Relaxed point defects in In3Ni7N2Pt4Zn2 (P4/mmm)

Each is one defect in a periodic cell, named by the atoms that it adds and removes. Nearby atoms may have rearranged, and its site needn't be the most stable one. Unless it was free, the lattice is the bulk crystal's, which may come from another functional.

One N vacancy (In15N9Ni35Pt20Zn10), relaxed in r2SCAN:
89
Lattice="-3.9001 -7.8002 0 -7.8002 3.9001 0 3.9001 0 -15.2058" pbc="T T T"
Ni -1.953 -5.846 -15.197
In -7.769 -3.867 -15.17
In -3.934 -3.869 -15.168
In 0.034 -3.93 -15.169
Ni -1.946 -1.953 -15.196
Ni -5.851 -1.95 -15.18
Ni 1.954 -1.946 -15.198
In -3.931 -0.034 -15.169
Ni -1.953 1.946 -15.197
Ni -3.903 -5.851 -13.296
N -1.957 -5.844 -13.307
Ni -0.045 -5.844 -13.309
Ni -5.856 -3.946 -13.308
Ni -1.95 -3.9 -13.295
Ni -3.854 -1.956 -13.308
N -1.941 -1.957 -13.306
Ni 0.005 -1.949 -13.296
N 1.957 -1.941 -13.307
Ni -5.844 0.046 -13.309
Ni -1.949 -0.004 -13.297
Ni 1.95 0.004 -13.296
Ni -3.9 1.95 -13.295
N -1.956 1.941 -13.307
Ni -5.85 -1.95 -11.589
Ni -1.973 -5.838 -11.454
Ni -1.926 -1.962 -11.453
Ni 1.962 -1.927 -11.454
Ni -1.961 1.925 -11.453
In -7.768 -3.861 -11.417
In -3.94 -3.868 -11.416
In 0.04 -3.932 -11.416
In -3.932 -0.04 -11.416
In 0 -0.001 -11.377
Pt -3.896 -5.843 -9.424
Pt -5.851 -3.901 -9.435
Pt -1.95 -3.901 -9.442
Pt -7.802 -1.95 -9.435
Pt -3.899 -1.951 -9.435
Pt -0.004 -1.958 -9.423
Pt -5.85 0 -9.435
Pt -1.957 0.004 -9.424
Pt 1.957 -0.004 -9.424
Pt -3.9 1.95 -9.441
Zn -1.948 -5.848 -7.61
Zn -7.798 -3.901 -7.612
Zn -3.898 -3.898 -7.612
Zn -0.002 -3.905 -7.612
Zn -5.851 -1.95 -7.617
Zn -1.953 -1.954 -7.611
Zn -3.904 0.001 -7.613
Zn 0.001 0.001 -7.616
Zn -5.848 1.948 -7.611
Zn -1.952 1.952 -7.611
Pt -3.901 -5.851 -5.794
Pt -9.75 -3.898 -5.794
Pt -5.851 -3.899 -5.797
Pt -1.951 -3.901 -5.788
Pt -3.902 -1.951 -5.797
Pt -7.8 -1.949 -5.793
Pt 0.001 -1.95 -5.799
Pt -5.85 -0.001 -5.797
Pt -1.95 -0.002 -5.798
Pt -3.9 1.95 -5.793
In -7.798 -3.9 -3.817
In -3.903 -3.9 -3.817
In -7.8 0.002 -3.818
In -3.9 -0.001 -3.817
In 0 -0.002 -3.819
Ni -5.844 -5.854 -3.739
Ni -9.75 -1.952 -3.72
Ni -1.954 -1.952 -3.739
Ni -5.855 -1.946 -3.738
Ni -5.848 1.954 -3.739
N -5.852 -5.847 -1.884
Ni -3.896 -5.85 -1.876
Ni -9.751 -3.896 -1.877
Ni -5.85 -3.9 -1.884
Ni -1.95 -3.905 -1.879
Ni -7.805 -1.951 -1.877
N -5.849 -1.953 -1.883
Ni -3.904 -1.959 -1.886
N -9.751 -1.95 -1.856
N -1.947 -1.949 -1.884
Ni -5.86 0.005 -1.885
Ni -1.941 -0.004 -1.886
Ni -7.801 1.949 -1.886
N -5.854 1.949 -1.884
Ni -3.897 1.96 -1.887
In -3.9 0 -0.002
